Relaxed point defects in Ta4Nb2C5 (C2/m)

Each is one defect in a periodic cell, named by the atoms that it adds and removes. Nearby atoms may have rearranged, and its site needn't be the most stable one. Unless it was free, the lattice is the bulk crystal's, which may come from another functional.

One interstitial Si atom (C30Nb12SiTa24), relaxed in r2SCAN with the lattice free:
67
Lattice="0 9.5101 0 6.4081 -4.7551 5.1812 3.6539 0 -10.3226" pbc="T T T"
C 3.673 3.207 -10.275
C 3.673 6.324 -10.275
Nb 4.64 4.765 -9.086
Ta 4.503 1.677 -9.044
Ta 4.503 7.853 -9.044
C 5.471 3.153 -7.716
C 5.471 6.377 -7.716
Ta 6.438 -1.618 -6.411
Nb 3.59 0.01 -6.403
Ta 6.438 1.638 -6.411
Ta 3.686 3.103 -6.425
Ta 3.686 6.428 -6.425
Nb 6.239 4.765 -6.322
C 1.878 0.01 -5.203
C 4.567 1.618 -5.151
C 4.567 7.913 -5.151
C 10.051 -4.745 -5.135
C 7.302 -3.118 -5.129
C 7.328 0.01 -5.123
C 7.302 3.138 -5.129
C 4.503 4.765 -5.114
Ta 8.174 -1.644 -3.856
Nb 5.566 0.01 -3.915
Ta 2.695 1.673 -3.893
Ta 8.174 1.664 -3.856
Ta 5.418 3.097 -3.872
Nb 2.791 4.765 -3.914
Nb 8.323 4.765 -3.893
Ta 5.418 6.433 -3.872
Ta 2.695 7.858 -3.893
C 9.145 -3.151 -2.561
C 6.395 -1.578 -2.568
C 6.395 1.599 -2.568
C 3.644 3.172 -2.575
C 9.145 3.172 -2.561
C 3.644 6.359 -2.575
Ta 7.371 -3.077 -1.264
Ta 4.615 -1.644 -1.28
Ta 4.615 1.664 -1.28
Ta 1.878 3.098 -1.273
Ta 7.371 3.097 -1.264
Ta 1.878 6.433 -1.273
Nb 1.741 0.01 -1.231
Nb 7.223 0.01 -1.221
Nb 4.466 4.765 -1.243
C 5.487 -3.118 -0.007
C 8.222 -1.598 0.015
C 2.708 -1.548 -0.042
C 5.461 0.01 -0.013
C 2.708 1.569 -0.042
C 8.222 1.618 0.015
C 5.487 3.138 -0.007
C 2.738 4.765 -0.001
Nb 3.708 0.01 1.209
Ta 3.561 3.028 1.248
Nb 6.55 4.765 1.186
Ta 3.561 6.503 1.248
Ta 6.352 -1.618 1.275
Ta 6.352 1.638 1.275
C 7.318 -3.133 2.58
C 4.568 -1.553 2.593
C 4.568 1.573 2.593
C 7.318 3.153 2.58
Si 4.568 4.765 2.593
Ta 5.574 -3.007 3.939
Ta 5.574 3.028 3.939
Nb 5.427 0.01 3.978
